Relaxed crystal structures

Ba2YNbO6 (Fm-3m), relaxed in PBE:
{"group": "Fm-3m", "cell": {"a": 8.508}, "sites": [["Ba", "8c", 0.25, 0.25, 0.25], ["Y", "4a", 0, 0, 0], ["Nb", "4b", 0.5, 0.5, 0.5], ["O", "24e", 0.264, 0, 0]]}

YNbO4 (C2/c), relaxed in PBE:
{"group": "I2/a", "cell": {"a": 5.133, "b": 11.098, "c": 5.318, "beta": 93.7}, "sites": [["Y", "4e", 0.25, 0.6279, 0], ["Nb", "4e", 0.25, 0.1093, 0], ["O", "8f", 0.0509, 0.0334, 0.2494], ["O", "8f", 0.5, 0.2095, 0.16]]}

YTaO4 (C2/c), relaxed in PBE:
{"group": "I2/a", "cell": {"a": 5.094, "b": 11.077, "c": 5.359, "beta": 95.43}, "sites": [["Y", "4e", 0.25, 0.6314, 0], ["Ta", "4e", 0.25, 0.1018, 0], ["O", "8f", 0.0326, 0.0319, 0.2441], ["O", "8f", 0.4978, 0.2089, 0.1573]]}

YTaO4 (P2/c), relaxed in PBE:
{"group": "P2/a", "cell": {"a": 5.333, "b": 5.536, "c": 5.145, "beta": 96.45}, "sites": [["Y", "2e", 0.25, 0.7685, 0], ["Ta", "2f", 0.25, 0.3078, 0.5], ["O", "4g", 0.4982, 0.433, 0.2699], ["O", "4g", 0.1006, 0.0884, 0.2497]]}

Y4Zr3O12 (P-1), relaxed in PBE:
{"group": "P-1", "cell": {"a": 6.344, "b": 6.6, "c": 6.399, "alpha": 99.93, "beta": 99.58, "gamma": 98.42}, "sites": [["Zr", "1a", 0, 0, 0], ["Zr", "2i", 0.1528, 0.3319, 0.6023], ["Y", "2i", 0.6137, 0.1338, 0.3002], ["Y", "2i", 0.3031, 0.6101, 0.1342], ["O", "2i", 0.9787, 0.1207, 0.3206], ["O", "2i", 0.3138, 0.9404, 0.0666], ["O", "2i", 0.0796, 0.3041, 0.9114], ["O", "2i", 0.4122, 0.5668, 0.8115], ["O", "2i", 0.8278, 0.4248, 0.5699], ["O", "2i", 0.5867, 0.8206, 0.4156]]}

Y4Hf3O12 (P-1), relaxed in PBE:
{"group": "P-1", "cell": {"a": 6.329, "b": 6.596, "c": 6.378, "alpha": 99.95, "beta": 99.67, "gamma": 98.26}, "sites": [["Hf", "1a", 0, 0, 0], ["Hf", "2i", 0.1528, 0.3333, 0.602], ["Y", "2i", 0.6141, 0.1329, 0.3002], ["Y", "2i", 0.3032, 0.6105, 0.1342], ["O", "2i", 0.9816, 0.1237, 0.3203], ["O", "2i", 0.3137, 0.9408, 0.0666], ["O", "2i", 0.0805, 0.301, 0.9102], ["O", "2i", 0.4103, 0.5661, 0.8103], ["O", "2i", 0.8295, 0.4254, 0.5713], ["O", "2i", 0.5873, 0.82, 0.4156]]}

Y2Hf5O13 (P1), relaxed in PBE:
{"group": "P1", "cell": {"a": 6.257, "b": 6.431, "c": 6.339, "alpha": 100.97, "beta": 99.96, "gamma": 99.06}, "sites": [["Hf", "1a", 0.984, 0.984, 0.984], ["Hf", "1a", 0.1531, 0.2839, 0.6125], ["Hf", "1a", 0.6203, 0.1395, 0.2905], ["Hf", "1a", 0.2906, 0.6131, 0.1489], ["Hf", "1a", 0.861, 0.6711, 0.4444], ["Y", "1a", 0.4298, 0.8569, 0.7], ["Y", "1a", 0.7044, 0.4274, 0.8743], ["O", "1a", 0.759, 0.7398, 0.7483], ["O", "1a", 0.956, 0.1084, 0.3031], ["O", "1a", 0.3089, 0.9335, 0.0795], ["O", "1a", 0.0843, 0.3062, 0.9436], ["O", "1a", 0.572, 0.4376, 0.2174], ["O", "1a", 0.1928, 0.5618, 0.441], ["O", "1a", 0.4418, 0.1895, 0.5604], ["O", "1a", 0.0862, 0.952, 0.6567], ["O", "1a", 0.6754, 0.0979, 0.9623], ["O", "1a", 0.957, 0.6886, 0.133], ["O", "1a", 0.3809, 0.5562, 0.8446], ["O", "1a", 0.8436, 0.3859, 0.5635], ["O", "1a", 0.5858, 0.8321, 0.3744]]}

Y2Hf3Zr2O13 (P1), relaxed in PBE:
{"group": "P1", "cell": {"a": 6.265, "b": 6.446, "c": 6.343, "alpha": 100.96, "beta": 99.92, "gamma": 99.01}, "sites": [["Hf", "1a", 0.984, 0.984, 0.984], ["Hf", "1a", 0.1538, 0.284, 0.6146], ["Zr", "1a", 0.6231, 0.1401, 0.2928], ["Zr", "1a", 0.2903, 0.615, 0.1501], ["Hf", "1a", 0.8613, 0.6704, 0.446], ["Y", "1a", 0.43, 0.8574, 0.7024], ["Y", "1a", 0.7052, 0.4276, 0.8762], ["O", "1a", 0.7593, 0.7394, 0.7496], ["O", "1a", 0.9588, 0.1104, 0.3041], ["O", "1a", 0.3089, 0.9332, 0.0776], ["O", "1a", 0.0837, 0.3059, 0.944], ["O", "1a", 0.5771, 0.439, 0.2191], ["O", "1a", 0.1924, 0.5628, 0.4433], ["O", "1a", 0.4429, 0.1899, 0.5643], ["O", "1a", 0.086, 0.9525, 0.6574], ["O", "1a", 0.6767, 0.0976, 0.9627], ["O", "1a", 0.9566, 0.6908, 0.1347], ["O", "1a", 0.3817, 0.5554, 0.8458], ["O", "1a", 0.8453, 0.3865, 0.5665], ["O", "1a", 0.5864, 0.8326, 0.3772]]}

Y2Hf4O11 (Cm), relaxed in PBE:
{"group": "Cm", "cell": {"a": 6.363, "b": 10.954, "c": 6.346, "beta": 109.29}, "sites": [["Hf", "2a", 0.974, 0, 0.991], ["Hf", "4b", 0.5205, 0.1862, 0.9944], ["Hf", "2a", 0.5088, 0, 0.5251], ["Y", "4b", 0.5082, 0.3365, 0.4922], ["O", "4b", 0.3728, 0.3363, 0.1059], ["O", "2a", 0.1664, 0, 0.347], ["O", "4b", 0.5877, 0.1398, 0.3311], ["O", "2a", 0.8675, 0, 0.6416], ["O", "4b", 0.8934, 0.3222, 0.64], ["O", "2a", 0.5998, 0, 0.892], ["O", "4b", 0.1704, 0.1447, 0.9239]]}

Y2Hf5O13 (C2), relaxed in PBE:
{"group": "C2", "cell": {"a": 11.512, "b": 5.219, "c": 8.241, "beta": 97.48}, "sites": [["Hf", "4c", 0.0738, 0.735, 0.2211], ["Hf", "4c", 0.8439, 0.2812, 0.0702], ["Y", "4c", 0.781, 0.7563, 0.3547], ["Hf", "2b", 0, 0.2829, 0.5], ["O", "2a", 0, 0.4965, 0], ["O", "4c", 0.1944, 0.0071, 0.1355], ["O", "4c", 0.2127, 0.5241, 0.1347], ["O", "4c", 0.9388, -0.0209, 0.1835], ["O", "4c", 0.923, 0.4689, 0.287], ["O", "4c", 0.1214, 1.0136, 0.4443], ["O", "4c", 0.1379, 0.5208, 0.4215]]}
